Relaxed structures from a DFT study of interstitial H in amorphous Ga-Zn oxide (Ga:Zn = 1:2)

They can include metastable forms and reference structures, such as a clean host or a free molecule. Learned potentials proposed many of the starting structures, and made any amorphous part.

A periodic cell (Ga24HO84Zn48, charge +1), relaxed in r2SCAN:
157
Lattice="12.6149 0 0 0 12.6149 0 0 0 12.6149" pbc="T T T"
Ga 1.299 7.216 0.137
Zn 6.235 1.268 0.2
Zn 4.084 5.785 0.277
Zn 10.618 7.259 0.451
O 11.242 0.568 0.574
O 4.597 12.547 0.661
Zn 11.988 2.384 0.83
O 0.984 3.429 0.907
Zn 6.593 4.069 0.881
O 1.415 12.531 0.92
O 8.263 0.814 1.003
O 8.586 4.466 1.004
O 12.372 7.645 1.035
O 9.143 8.15 1.179
O 4.438 9.23 1.182
O 5.572 5.534 1.38
O 2.511 6.623 1.376
Ga 8.165 11.559 1.475
Ga 3.044 0.184 1.642
Zn 5.035 10.872 1.788
Zn 12.378 12.552 1.932
O 6.274 2.336 2.102
Zn 3.355 8.265 2.335
O 3.172 1.861 2.496
Ga 1.568 2.822 2.549
O 6.693 11.338 2.537
Ga 0.079 8.211 2.747
O 9.588 11.472 2.686
O 12.586 1.893 2.751
Zn 8.73 5.064 2.785
Zn 8.049 1.948 2.88
O 1.646 9.06 2.931
Ga 9.519 8.124 2.97
O 3.226 11.538 2.985
Zn 5.206 5.6 3.214
Zn 2.137 5.972 3.226
Ga 4.865 2.233 3.277
O 11.134 8.96 3.317
H 9.244 12.228 3.29
O 10.079 6.354 3.354
O 1.681 4.209 3.739
O 3.793 6.897 3.706
O 12.578 11.805 3.691
O 7.125 5.725 3.867
Zn 1.594 10.705 3.871
Zn 10.954 10.761 3.884
O 8.907 3.456 3.986
O 0.388 6.806 3.987
O 4.672 3.883 4.064
O 8.521 0.607 4.193
Zn 6.886 12.172 4.246
O 8.408 8.522 4.391
O 5.247 0.76 4.456
Zn 12.376 0.966 4.468
Ga 11.372 6.104 4.629
Zn 3.86 11.965 4.745
Ga 7.182 7.246 4.894
O 11.606 4.307 5.034
Ga 10.173 3.125 5.316
Ga 0.807 3.859 5.314
Zn 3.752 8.019 5.271
Zn 7.683 4.452 5.444
O 3.761 10.018 5.385
O 1.001 2.048 5.451
O 10.938 1.485 5.719
Zn 0.656 7.945 5.72
O 5.717 7.99 5.685
O 0.682 9.89 5.777
O 10.341 10.959 5.756
O 7.173 11.061 5.82
Zn 9.422 0.168 5.857
Ga 4.738 3.859 5.9
Zn 8.686 9.831 5.886
Zn 5.599 9.933 6.049
O 11.302 7.179 6.126
O 6.44 3.107 6.152
O 2.676 12.366 6.206
Zn 5.332 1.261 6.356
O 3.763 2.442 6.467
O 7.621 6.247 6.46
O 2.333 7.399 6.452
Ga 2.26 1.446 6.681
O 4.44 5.452 6.699
O 9.194 3.716 6.792
O 1.345 4.661 6.833
Zn 2.369 10.53 6.818
Ga 11.87 10.541 6.801
Zn 9.233 7.068 7.116
Ga 2.708 5.824 7.28
Zn 5.824 6.673 7.327
Zn 7.802 2.414 7.411
O 8.483 0.526 7.53
Zn 12.061 1.398 7.471
O 8.683 8.876 7.629
O 12.597 12.056 7.6
Zn 7.045 11.671 7.846
O 5.605 0.347 7.934
Zn 11.73 7.296 8.027
O 5.737 10.158 7.957
O 11.399 9.342 8.141
O 1.274 1.915 8.16
O 2.666 9.665 8.488
Zn 10.096 4.202 8.558
O 10.097 6.258 8.592
O 10.646 2.023 8.703
Zn 1.144 3.9 8.742
O 5.368 7.76 8.838
Zn 7.087 8.903 8.95
Ga 4.414 9.413 8.94
Ga 9.683 9.852 9.033
Ga 9.501 0.647 9.104
O 2.656 5.361 9.079
O 10.364 11.609 9.053
O 7.118 2.381 9.181
O 11.894 4.257 9.339
O 7.948 10.642 9.421
Ga 12.151 11.855 9.405
Ga 5.596 1.349 9.464
O 0.254 7.279 9.547
O 4.071 2.307 9.639
O 5.876 4.998 9.813
Zn 2.328 1.478 9.872
Zn 4.114 4.207 10.082
Zn 9.209 6.755 10.234
Zn 11.855 2.523 10.333
Zn 2.265 6.888 10.254
Zn 12.11 8.901 10.267
Zn 2.17 10.326 10.274
Ga 7.088 3.761 10.371
O 8.789 4.503 10.363
O 12.339 0.665 10.502
Zn 12.085 5.745 10.503
Zn 5.856 6.782 10.537
O 1.249 2.97 10.628
O 10.114 8.796 10.574
O 0.263 10.62 10.554
O 7.58 7.744 10.668
O 4.267 10.071 10.691
O 2.548 12.329 10.668
O 8.923 0.63 10.839
O 5.974 0.252 10.951
Zn 7.596 11.76 10.96
O 4.12 6.975 11.335
Zn 4.312 11.949 11.371
O 1.894 8.474 11.539
O 1.061 5.724 11.671
O 10.513 5.968 11.713
Zn 0.875 12.453 11.757
O 6.707 2.961 11.968
Ga 1.806 4.022 11.999
O 3.587 4.163 11.981
Zn 8.509 8.925 11.992
O 10.57 2.844 12.09
Ga 9.532 4.394 12.069
Zn 3.908 8.745 12.067
Ga 9.686 1.118 12.409
O 8.027 10.692 12.512

A periodic cell (Ga24HO84Zn48, charge +1), relaxed in HSE06:
157
Lattice="12.6149 0 0 0 12.6149 0 0 0 12.6149" pbc="T T T"
Ga 1.302 7.214 0.125
Zn 6.236 1.278 0.196
Zn 4.083 5.78 0.266
Zn 10.627 7.259 0.463
O 11.228 0.577 0.588
O 4.59 12.54 0.659
Zn 11.974 2.394 0.847
O 0.986 3.422 0.897
Zn 6.611 4.066 0.898
O 1.424 12.537 0.908
O 8.264 0.808 0.999
O 8.6 4.466 1.022
O 12.379 7.671 1.01
O 9.142 8.127 1.198
O 4.436 9.229 1.171
O 5.568 5.524 1.371
O 2.508 6.626 1.361
Ga 8.16 11.562 1.481
Ga 3.045 0.186 1.64
Zn 5.038 10.869 1.773
Zn 12.394 12.556 1.916
O 6.28 2.329 2.112
Zn 3.345 8.267 2.318
O 3.181 1.862 2.486
Ga 1.579 2.823 2.533
O 6.692 11.326 2.537
O 12.6 1.898 2.744
Ga 0.082 8.212 2.727
O 9.575 11.466 2.689
Zn 8.759 5.062 2.803
Zn 8.055 1.94 2.887
O 1.638 9.071 2.912
Ga 9.526 8.111 2.985
O 3.207 11.55 2.985
Zn 5.21 5.597 3.202
Zn 2.139 5.971 3.209
Ga 4.869 2.224 3.278
O 11.136 8.957 3.299
H 9.237 12.216 3.291
O 10.097 6.354 3.381
O 1.694 4.2 3.729
O 3.799 6.9 3.687
O 12.56 11.812 3.678
Zn 1.572 10.714 3.846
O 7.133 5.724 3.866
O 0.405 6.798 3.928
Zn 10.951 10.754 3.876
O 8.915 3.452 4
O 4.689 3.873 4.062
O 8.52 0.595 4.19
Zn 6.89 12.158 4.248
O 8.414 8.5 4.404
O 5.247 0.754 4.456
Zn 12.367 0.976 4.455
Ga 11.414 6.113 4.634
Zn 3.853 11.964 4.737
Ga 7.179 7.234 4.893
O 11.617 4.311 5.028
Zn 3.763 8.024 5.249
Ga 10.183 3.141 5.33
Ga 0.815 3.85 5.298
O 0.999 2.043 5.443
Zn 7.673 4.429 5.431
O 3.786 10.024 5.381
O 10.936 1.497 5.712
Zn 0.683 7.949 5.715
O 5.722 7.985 5.681
O 0.689 9.905 5.779
O 7.184 11.049 5.823
O 10.345 10.951 5.753
Zn 9.428 0.168 5.853
Ga 4.736 3.851 5.894
Zn 8.696 9.817 5.89
O 11.458 7.183 6.116
Zn 5.612 9.919 6.067
O 6.433 3.1 6.158
O 2.695 12.375 6.216
Zn 5.31 1.263 6.357
O 2.359 7.396 6.437
O 3.752 2.445 6.454
O 7.564 6.216 6.46
Ga 2.255 1.448 6.671
O 4.423 5.433 6.697
O 9.198 3.72 6.799
O 1.351 4.647 6.814
Zn 2.382 10.53 6.8
Ga 11.872 10.536 6.8
Ga 2.695 5.819 7.264
Zn 5.771 6.675 7.32
Zn 9.054 7.033 7.273
Zn 7.798 2.414 7.417
O 8.499 0.534 7.532
Zn 12.058 1.392 7.468
O 12.574 12.053 7.608
O 8.665 8.882 7.651
Zn 7.051 11.677 7.838
O 5.631 0.366 7.934
Zn 11.685 7.312 8.024
O 5.735 10.17 7.971
O 1.272 1.915 8.149
O 11.376 9.357 8.144
O 2.678 9.669 8.475
Zn 10.096 4.189 8.575
O 10.078 6.255 8.613
O 10.651 2.017 8.709
Zn 1.136 3.902 8.73
O 5.376 7.776 8.835
Ga 4.413 9.418 8.939
Zn 7.076 8.934 8.989
Ga 9.505 0.647 9.108
O 2.644 5.369 9.063
Ga 9.68 9.861 9.052
O 10.361 11.611 9.078
O 7.123 2.393 9.189
O 11.891 4.256 9.342
O 7.952 10.661 9.425
Ga 12.144 11.857 9.411
Ga 5.608 1.355 9.466
O 4.084 2.308 9.63
O 0.22 7.283 9.551
O 5.877 4.997 9.822
Zn 2.339 1.487 9.859
Zn 4.111 4.207 10.079
Zn 2.251 6.884 10.247
Zn 2.177 10.339 10.246
Zn 11.865 2.515 10.331
Zn 9.221 6.765 10.285
Zn 12.104 8.908 10.273
Ga 7.087 3.766 10.38
O 8.783 4.506 10.386
O 12.339 0.658 10.51
Zn 12.08 5.745 10.505
Zn 5.852 6.782 10.53
O 0.272 10.621 10.543
O 1.251 2.97 10.618
O 10.107 8.801 10.585
O 7.577 7.751 10.684
O 4.264 10.075 10.685
O 2.556 12.336 10.654
O 8.93 0.638 10.841
O 5.975 0.259 10.951
Zn 7.606 11.77 10.972
O 4.12 6.976 11.332
Zn 4.315 11.952 11.366
O 1.893 8.466 11.529
O 1.055 5.72 11.671
O 10.509 5.962 11.731
Zn 0.892 12.434 11.743
O 6.703 2.972 11.973
Ga 1.797 4.02 11.991
O 3.572 4.165 11.971
Zn 8.487 8.921 12.027
O 10.565 2.845 12.104
Ga 9.531 4.39 12.082
Zn 3.901 8.746 12.056
Ga 9.687 1.118 12.411
O 8.018 10.694 12.523

A periodic cell (Ga24HO84Zn48, charge +1), relaxed in r2SCAN:
157
Lattice="12.6149 0 0 0 12.6149 0 0 0 12.6149" pbc="T T T"
Zn 5.991 1.324 0.167
Ga 1.26 7.229 0.151
Zn 4.095 5.787 0.262
O 11.393 0.495 0.443
O 4.545 12.533 0.624
Zn 12.036 2.379 0.79
O 1.015 3.436 0.891
Zn 6.615 4.037 0.904
O 1.422 12.493 0.867
O 8.587 4.416 1.016
Zn 10.549 6.843 0.976
O 12.339 7.605 1.062
O 9.122 8.124 1.128
O 8.572 0.788 1.24
O 4.454 9.245 1.163
O 2.53 6.652 1.347
O 5.552 5.474 1.391
Ga 3.014 0.151 1.632
Ga 8.182 11.571 1.563
Zn 5.141 10.863 1.661
Zn 12.435 12.561 1.911
O 6.268 2.249 2.067
Zn 3.35 8.296 2.317
O 3.167 1.845 2.459
Ga 1.582 2.837 2.54
O 6.623 11.541 2.544
O 12.584 1.909 2.705
Ga 0.052 8.219 2.749
O 9.364 10.72 2.668
Zn 8.772 5.159 2.762
Ga 9.421 8.821 2.777
Zn 8.128 1.946 2.863
O 1.639 9.055 2.903
O 10.286 6.327 3.027
O 3.072 11.528 2.985
Ga 4.856 2.168 3.245
Zn 5.221 5.599 3.226
Zn 2.14 6.014 3.185
O 11.184 8.993 3.432
O 1.718 4.243 3.702
O 3.816 6.91 3.684
O 12.514 11.868 3.691
O 7.15 5.757 3.846
Zn 1.47 10.68 3.848
Zn 10.877 10.889 3.842
O 8.947 3.555 3.99
O 0.433 6.831 4.013
O 4.739 3.823 4.056
Zn 6.875 12.237 4.298
Zn 12.34 1.042 4.445
O 8.472 8.544 4.377
O 5.15 0.767 4.524
O 8.227 0.958 4.521
Ga 11.348 6.16 4.505
Zn 3.836 11.868 4.654
Ga 7.232 7.298 4.835
O 11.621 4.356 5.016
Zn 3.771 8.034 5.244
O 1.08 2.092 5.307
H 6.751 2.42 5.349
Ga 10.196 3.175 5.317
Ga 0.813 3.92 5.271
Zn 7.833 4.585 5.444
O 3.798 10.03 5.417
O 5.739 7.991 5.64
O 10.947 1.528 5.73
Zn 0.695 7.944 5.705
O 10.335 11.027 5.746
Zn 9.391 0.202 5.848
O 0.732 9.915 5.755
O 7.184 11.072 5.828
Ga 4.731 3.785 5.873
Zn 8.706 9.849 5.861
O 6.569 3.088 6.043
O 11.255 7.139 6.095
Zn 5.647 9.915 6.066
O 2.889 12.467 6.323
O 7.673 6.312 6.431
O 2.382 7.387 6.444
Zn 4.822 0.835 6.496
O 3.761 2.468 6.593
Ga 2.18 1.523 6.66
O 4.518 5.387 6.689
Ga 11.876 10.553 6.742
O 9.208 3.743 6.814
O 1.401 4.652 6.807
Zn 2.402 10.572 6.815
Zn 9.304 7.129 7.085
Ga 2.773 5.807 7.26
Zn 5.856 6.706 7.278
Zn 11.98 1.406 7.516
Zn 7.926 2.372 7.47
O 0.009 12.071 7.534
O 8.517 0.502 7.595
O 8.693 8.918 7.621
Zn 7.091 11.653 7.867
O 5.63 0.285 8.025
Zn 11.737 7.309 8.014
O 5.774 10.129 7.973
O 1.186 1.972 8.117
O 11.418 9.356 8.081
O 2.682 9.679 8.47
Zn 10.063 4.282 8.611
O 10.077 6.322 8.636
O 10.59 2.042 8.747
Zn 1.109 3.964 8.739
O 5.361 7.732 8.811
Ga 4.425 9.388 8.926
Zn 7.117 8.91 8.99
Ga 9.701 9.871 9.007
O 7.048 2.434 9.14
O 2.668 5.372 9.062
O 10.412 11.609 9.064
Ga 9.518 0.613 9.179
Ga 12.209 11.833 9.343
O 11.87 4.303 9.367
O 7.974 10.676 9.447
Ga 5.568 1.369 9.48
O 4.023 2.294 9.649
O 0.226 7.278 9.565
Zn 2.255 1.477 9.861
O 5.874 5.001 9.852
Zn 4.111 4.205 10.068
Zn 11.846 2.543 10.325
Zn 2.248 6.881 10.258
Zn 9.282 6.866 10.323
Zn 12.099 8.89 10.323
Zn 2.17 10.305 10.264
O 12.422 0.691 10.375
Ga 7.087 3.763 10.388
O 8.804 4.454 10.372
Zn 5.875 6.799 10.532
O 10.115 8.84 10.549
O 0.264 10.615 10.54
O 1.236 3.004 10.606
Zn 12.03 5.778 10.579
O 2.519 12.319 10.626
O 7.584 7.789 10.673
O 4.267 10.055 10.676
O 8.921 0.615 10.91
O 5.945 0.272 10.97
Zn 7.562 11.756 11.006
O 4.125 6.977 11.325
Zn 4.277 11.942 11.304
O 1.878 8.477 11.542
O 1.064 5.736 11.668
Zn 0.809 12.424 11.73
O 10.488 5.965 11.847
O 6.69 2.931 11.973
Ga 1.817 4.039 11.981
O 3.599 4.159 11.97
Zn 8.576 8.967 12.041
O 10.598 2.815 12.106
Ga 9.536 4.362 12.075
Zn 3.896 8.736 12.057
Ga 9.763 1.073 12.45
O 7.92 10.717 12.578

A periodic cell (Ga24HO84Zn48, charge +1), relaxed in HSE06:
157
Lattice="12.6149 0 0 0 12.6149 0 0 0 12.6149" pbc="T T T"
Zn 5.962 1.34 0.16
Ga 1.256 7.219 0.153
Zn 4.09 5.786 0.257
O 11.402 0.505 0.438
O 4.542 12.517 0.63
Zn 12.032 2.389 0.801
O 1.025 3.428 0.883
Zn 6.623 4.036 0.911
O 1.439 12.498 0.851
O 8.59 4.42 1.019
Zn 10.545 6.842 0.981
O 12.335 7.604 1.055
O 9.112 8.116 1.14
O 8.605 0.78 1.247
O 4.447 9.249 1.156
O 2.525 6.658 1.347
O 5.543 5.465 1.387
Ga 3.017 0.14 1.642
Zn 5.211 10.845 1.597
Ga 8.198 11.576 1.567
Zn 12.46 12.568 1.895
O 6.269 2.241 2.07
Zn 3.335 8.308 2.314
O 3.18 1.845 2.447
Ga 1.597 2.837 2.526
O 6.642 11.533 2.544
O 12.602 1.913 2.698
Ga 0.043 8.213 2.739
O 9.371 10.705 2.653
Zn 8.78 5.151 2.773
Ga 9.415 8.817 2.781
Zn 8.131 1.934 2.863
O 1.618 9.061 2.893
O 10.297 6.312 3.033
O 3.004 11.562 3.019
Ga 4.86 2.163 3.248
Zn 5.222 5.6 3.22
Zn 2.142 6.017 3.186
O 11.176 8.978 3.426
O 1.719 4.239 3.691
O 3.817 6.919 3.675
O 12.479 11.875 3.674
O 7.15 5.76 3.849
Zn 1.429 10.683 3.842
Zn 10.867 10.871 3.846
O 8.952 3.555 4.006
O 0.432 6.833 4.001
O 4.748 3.815 4.06
Zn 6.877 12.233 4.303
Zn 12.335 1.05 4.43
O 8.468 8.538 4.379
O 5.151 0.763 4.526
O 8.237 0.944 4.513
Ga 11.358 6.16 4.508
Zn 3.835 11.867 4.65
Ga 7.234 7.292 4.838
O 11.626 4.358 5.016
Zn 3.778 8.03 5.244
O 1.078 2.09 5.299
Ga 10.2 3.185 5.329
Ga 0.816 3.914 5.255
H 6.737 2.416 5.361
Zn 7.83 4.577 5.445
O 3.817 10.031 5.416
O 5.745 7.979 5.646
O 10.948 1.538 5.724
Zn 0.687 7.942 5.699
O 10.336 11.024 5.748
O 0.725 9.919 5.758
O 7.185 11.062 5.83
Zn 9.399 0.21 5.851
Ga 4.728 3.782 5.873
Zn 8.708 9.846 5.866
O 6.565 3.087 6.047
O 11.278 7.132 6.101
Zn 5.656 9.898 6.085
O 2.894 12.474 6.33
O 7.679 6.307 6.426
O 2.378 7.379 6.431
Zn 4.796 0.83 6.507
Ga 2.175 1.527 6.648
O 3.752 2.47 6.581
O 4.51 5.379 6.69
Ga 11.873 10.556 6.747
O 9.211 3.74 6.823
O 1.408 4.642 6.787
Zn 2.415 10.562 6.799
Zn 9.296 7.127 7.097
Ga 2.765 5.802 7.249
Zn 5.852 6.692 7.276
Zn 11.976 1.403 7.515
Zn 7.92 2.369 7.477
O 12.608 12.069 7.541
O 8.532 0.506 7.601
O 8.7 8.92 7.631
Zn 7.096 11.657 7.861
O 5.656 0.309 8.017
Zn 11.716 7.329 8.039
O 5.774 10.139 7.987
O 1.185 1.974 8.103
O 11.412 9.365 8.082
O 2.702 9.674 8.456
Zn 10.056 4.29 8.627
O 10.066 6.331 8.649
Zn 1.103 3.966 8.726
O 10.595 2.031 8.754
O 5.385 7.744 8.806
Ga 4.435 9.385 8.931
O 2.657 5.378 9.049
Zn 7.126 8.922 9
Ga 9.705 9.875 9.018
O 7.051 2.439 9.149
O 10.413 11.608 9.081
Ga 9.525 0.61 9.185
Ga 12.205 11.835 9.347
O 11.868 4.304 9.364
O 7.981 10.687 9.447
Ga 5.577 1.371 9.481
O 4.034 2.293 9.64
O 0.209 7.286 9.587
Zn 2.261 1.487 9.847
O 5.877 5.002 9.852
Zn 4.111 4.205 10.063
Zn 2.179 10.323 10.228
Zn 11.851 2.539 10.319
Zn 2.235 6.874 10.264
Zn 9.29 6.887 10.341
O 12.431 0.688 10.372
Ga 7.082 3.766 10.392
O 8.798 4.444 10.384
Zn 12.1 8.896 10.364
Zn 5.872 6.801 10.525
O 0.278 10.62 10.53
O 1.236 3.007 10.596
Zn 12.028 5.772 10.584
O 10.116 8.853 10.56
O 2.527 12.325 10.608
O 7.583 7.796 10.686
O 4.257 10.054 10.673
O 8.932 0.612 10.916
O 5.941 0.276 10.97
Zn 7.569 11.763 11.01
O 4.123 6.981 11.321
Zn 4.275 11.942 11.301
O 1.864 8.468 11.552
O 1.06 5.729 11.675
Zn 0.825 12.411 11.717
O 10.48 5.961 11.851
O 6.666 2.943 11.97
Ga 1.813 4.033 11.973
O 3.588 4.165 11.959
O 10.594 2.821 12.116
Ga 9.533 4.361 12.079
Zn 3.871 8.736 12.053
Zn 8.546 8.967 12.064
Ga 9.778 1.075 12.449
O 7.887 10.72 12.592

A periodic cell (Ga24HO84Zn48, charge +1), relaxed in r2SCAN:
157
Lattice="12.6149 0 0 0 12.6149 0 0 0 12.6149" pbc="T T T"
Ga 1.302 7.226 0.057
Zn 6.252 1.265 0.18
Zn 4.074 5.73 0.382
O 4.582 0.08 0.635
O 11.153 0.559 0.673
Zn 11.895 2.418 0.839
O 0.872 3.53 0.803
O 1.455 0.171 0.877
Zn 6.693 4.047 0.917
Zn 10.602 6.9 0.945
O 12.381 7.747 0.924
O 8.215 0.729 0.997
O 8.529 4.617 0.986
O 9.11 8.117 1.122
O 4.206 9.534 1.125
O 2.519 6.696 1.315
Ga 8.014 11.527 1.46
Ga 3.072 0.409 1.656
O 5.05 4.681 1.72
Zn 12.47 0.025 1.899
Zn 4.903 11.039 1.869
O 6.33 2.33 2.149
Zn 3.247 8.441 2.249
O 3.156 2.174 2.302
Ga 1.482 2.993 2.456
Ga 0.051 8.372 2.633
O 6.533 11.605 2.597
O 12.549 2.014 2.714
Ga 4.744 3.056 2.725
Zn 8.809 5.144 2.809
Ga 9.37 8.753 2.797
O 9.076 10.686 2.781
O 1.587 9.27 2.866
O 10.297 6.359 2.981
O 3.094 11.751 2.993
Zn 7.929 1.874 3.108
Zn 2.134 6.111 3.164
O 11.138 9.101 3.28
Zn 5.185 5.784 3.351
O 3.798 7.086 3.6
O 1.654 4.352 3.663
O 12.434 11.928 3.671
H 5.821 0.336 3.765
O 7.119 5.8 3.774
O 0.437 6.942 3.829
Zn 10.783 10.959 3.785
Zn 1.481 10.855 3.918
O 8.89 3.525 4.039
O 4.619 4.079 4.224
Zn 7.646 11.524 4.16
O 8.604 0.576 4.27
O 5.205 0.679 4.437
Zn 12.355 1.098 4.439
Ga 11.412 6.212 4.429
O 8.508 8.44 4.441
Zn 3.861 11.939 4.751
Ga 7.215 7.246 4.909
O 11.612 4.403 4.96
Ga 0.804 3.934 5.242
Zn 3.765 8.095 5.235
O 1.109 2.134 5.288
Ga 10.204 3.238 5.355
Zn 7.627 4.407 5.388
O 3.851 10.056 5.413
Zn 0.681 7.987 5.622
O 5.717 7.937 5.705
O 0.731 9.944 5.744
O 10.366 10.978 5.748
O 10.995 1.599 5.768
Zn 9.524 0.223 5.91
O 7.338 10.851 5.892
Ga 4.738 3.758 6
O 11.473 7.213 5.98
Zn 8.896 9.639 5.998
Zn 5.67 9.893 6.07
O 2.509 12.33 6.076
O 6.473 3.041 6.15
Zn 5.507 1.179 6.261
O 7.492 6.138 6.445
O 2.357 7.397 6.365
O 3.856 2.275 6.506
Ga 2.253 1.44 6.573
O 9.214 3.756 6.843
O 1.344 4.647 6.805
O 4.425 5.36 6.795
Zn 2.394 10.541 6.825
Ga 11.91 10.568 6.76
Ga 2.689 5.831 7.216
Zn 7.865 2.405 7.415
Zn 5.722 6.658 7.391
Zn 8.888 6.837 7.446
O 8.526 0.515 7.55
Zn 12.052 1.392 7.519
O 12.588 12.062 7.637
O 8.679 8.749 7.718
Zn 7.096 11.624 7.825
O 5.638 0.274 7.878
Zn 11.601 7.343 7.882
O 5.774 10.066 7.986
O 1.277 1.919 8.073
O 11.364 9.37 8.075
O 2.669 9.637 8.469
Zn 10.071 4.14 8.64
Zn 1.095 3.895 8.692
O 10.12 6.234 8.668
O 10.64 1.999 8.755
Ga 4.407 9.371 8.944
O 2.612 5.414 9.034
O 5.269 7.683 8.958
Zn 7.072 8.895 9.031
Ga 9.674 9.857 9.032
Ga 9.503 0.613 9.147
O 10.387 11.593 9.127
O 7.113 2.347 9.155
Ga 5.592 1.304 9.392
O 11.88 4.239 9.381
O 7.961 10.664 9.392
Ga 12.179 11.821 9.444
O 0.079 7.287 9.48
O 4.106 2.328 9.586
O 5.896 4.992 9.733
Zn 2.379 1.486 9.763
Zn 4.112 4.239 9.972
Zn 1.948 6.904 10.018
Zn 12.046 8.928 10.232
Ga 7.071 3.728 10.337
O 8.784 4.443 10.342
Zn 2.222 10.265 10.296
Zn 11.863 2.495 10.355
Zn 9.359 6.885 10.357
Zn 11.94 5.764 10.517
O 12.313 0.633 10.554
O 1.268 2.938 10.556
Zn 5.994 6.697 10.611
O 7.66 7.775 10.602
O 10.116 8.847 10.568
O 0.329 10.564 10.552
O 2.584 12.336 10.582
O 4.278 10.068 10.685
O 5.952 0.248 10.908
O 8.883 0.601 10.861
Zn 7.55 11.731 10.952
O 2.174 8.274 11.388
Zn 4.308 11.948 11.392
O 0.965 5.753 11.596
Zn 1.004 12.556 11.716
O 3.505 4.348 11.819
O 10.47 5.969 11.845
Ga 1.74 4.069 11.898
O 6.687 2.983 11.962
Zn 4.188 8.688 12.045
Zn 8.523 8.903 12.04
O 10.491 2.82 12.115
Ga 9.481 4.387 12.056
O 5.113 7.071 12.206
Ga 9.64 1.075 12.434
O 7.836 10.636 12.51

A periodic cell (Ga24HO84Zn48, charge +1), relaxed in HSE06:
157
Lattice="12.6149 0 0 0 12.6149 0 0 0 12.6149" pbc="T T T"
Ga 1.299 7.217 0.059
Zn 6.26 1.256 0.168
Zn 4.071 5.726 0.372
O 4.57 0.078 0.633
O 11.119 0.569 0.696
O 0.859 3.52 0.795
O 1.454 0.168 0.869
Zn 11.862 2.43 0.859
Zn 6.698 4.032 0.923
O 12.379 7.741 0.919
O 8.189 0.715 0.957
O 8.528 4.622 0.991
Zn 10.599 6.891 0.961
O 9.103 8.109 1.136
O 4.254 9.5 1.154
O 2.511 6.692 1.316
Ga 8.003 11.533 1.456
Ga 3.065 0.417 1.649
O 5.051 4.684 1.714
Zn 12.468 0.036 1.883
Zn 4.889 11.049 1.863
O 6.329 2.344 2.176
Zn 3.236 8.435 2.249
O 3.152 2.18 2.293
Ga 1.476 2.996 2.442
Ga 0.041 8.366 2.623
O 6.53 11.598 2.593
O 12.551 2.017 2.712
Ga 4.734 3.072 2.711
Zn 8.809 5.149 2.814
Ga 9.357 8.783 2.79
O 1.57 9.271 2.839
O 9.075 10.699 2.774
O 10.325 6.322 2.981
O 3.086 11.76 2.983
Zn 7.9 1.913 3.18
Zn 2.131 6.109 3.165
Zn 5.189 5.785 3.342
O 11.129 9.099 3.26
O 3.794 7.081 3.599
O 1.642 4.347 3.654
O 12.427 11.934 3.654
H 5.813 0.31 3.76
O 7.12 5.813 3.775
O 0.437 6.952 3.827
Zn 10.789 10.95 3.788
Zn 1.464 10.852 3.888
O 8.896 3.54 4.066
O 4.612 4.081 4.215
Zn 7.636 11.537 4.157
O 8.596 0.582 4.281
Zn 12.354 1.103 4.43
Ga 11.428 6.205 4.433
O 8.512 8.443 4.433
O 5.219 0.635 4.453
Zn 3.844 11.931 4.744
Ga 7.223 7.252 4.902
O 11.622 4.401 4.973
Ga 0.812 3.923 5.237
Zn 3.771 8.087 5.234
O 1.11 2.127 5.288
Ga 10.214 3.246 5.373
Zn 7.643 4.42 5.416
O 3.859 10.049 5.408
Zn 0.686 7.985 5.623
O 5.725 7.933 5.697
O 0.727 9.944 5.744
O 10.375 10.978 5.748
O 10.998 1.605 5.763
Zn 9.53 0.224 5.91
O 7.34 10.847 5.885
Ga 4.74 3.764 5.987
O 11.491 7.192 5.989
Zn 8.896 9.646 5.995
O 6.473 3.05 6.144
Zn 5.673 9.883 6.081
O 2.526 12.335 6.093
Zn 5.497 1.194 6.26
O 7.508 6.155 6.439
O 2.361 7.386 6.364
O 3.854 2.289 6.492
Ga 2.26 1.443 6.569
O 1.359 4.636 6.793
O 4.425 5.355 6.793
Zn 2.403 10.533 6.811
Ga 11.914 10.567 6.765
O 9.22 3.754 6.856
Ga 2.691 5.823 7.213
Zn 7.859 2.407 7.422
Zn 5.72 6.659 7.373
Zn 8.899 6.854 7.443
Zn 12.061 1.385 7.514
O 8.538 0.524 7.55
O 12.584 12.055 7.644
O 8.688 8.758 7.719
Zn 7.099 11.628 7.816
O 5.658 0.291 7.876
Zn 11.595 7.349 7.898
O 5.773 10.079 7.991
O 1.284 1.918 8.065
O 11.364 9.373 8.075
O 2.691 9.634 8.46
Zn 1.094 3.896 8.687
Zn 10.068 4.147 8.659
O 10.111 6.24 8.677
O 10.655 1.989 8.754
O 5.301 7.697 8.941
Ga 4.42 9.371 8.948
O 2.606 5.418 9.028
Zn 7.082 8.91 9.034
Ga 9.679 9.861 9.036
Ga 9.516 0.608 9.141
O 10.393 11.59 9.124
O 7.108 2.359 9.159
Ga 5.601 1.304 9.393
O 11.881 4.237 9.383
O 7.972 10.673 9.384
Ga 12.177 11.822 9.448
O 0.066 7.292 9.502
O 4.114 2.319 9.584
Zn 2.385 1.488 9.759
O 5.892 4.988 9.755
Zn 4.112 4.228 9.986
Zn 1.931 6.896 10.024
Zn 11.871 2.484 10.347
Ga 7.067 3.728 10.345
Zn 12.043 8.935 10.255
Zn 2.23 10.269 10.271
O 8.778 4.434 10.354
Zn 9.37 6.905 10.368
Zn 11.937 5.757 10.525
O 0.339 10.568 10.549
O 12.315 0.623 10.564
O 1.268 2.935 10.55
Zn 6.002 6.707 10.601
O 7.667 7.782 10.608
O 10.116 8.86 10.571
O 2.589 12.332 10.575
O 4.277 10.059 10.685
O 8.898 0.599 10.849
O 5.957 0.241 10.901
Zn 7.568 11.733 10.954
O 2.165 8.265 11.399
Zn 4.314 11.947 11.381
O 0.96 5.746 11.603
Zn 1.012 12.52 11.708
O 3.485 4.34 11.824
Ga 1.727 4.06 11.895
O 10.463 5.968 11.851
O 6.672 2.983 11.963
O 10.473 2.824 12.127
Ga 9.475 4.391 12.061
Zn 4.175 8.691 12.06
Zn 8.502 8.899 12.059
O 5.092 7.066 12.18
Ga 9.628 1.078 12.428
O 7.833 10.635 12.514
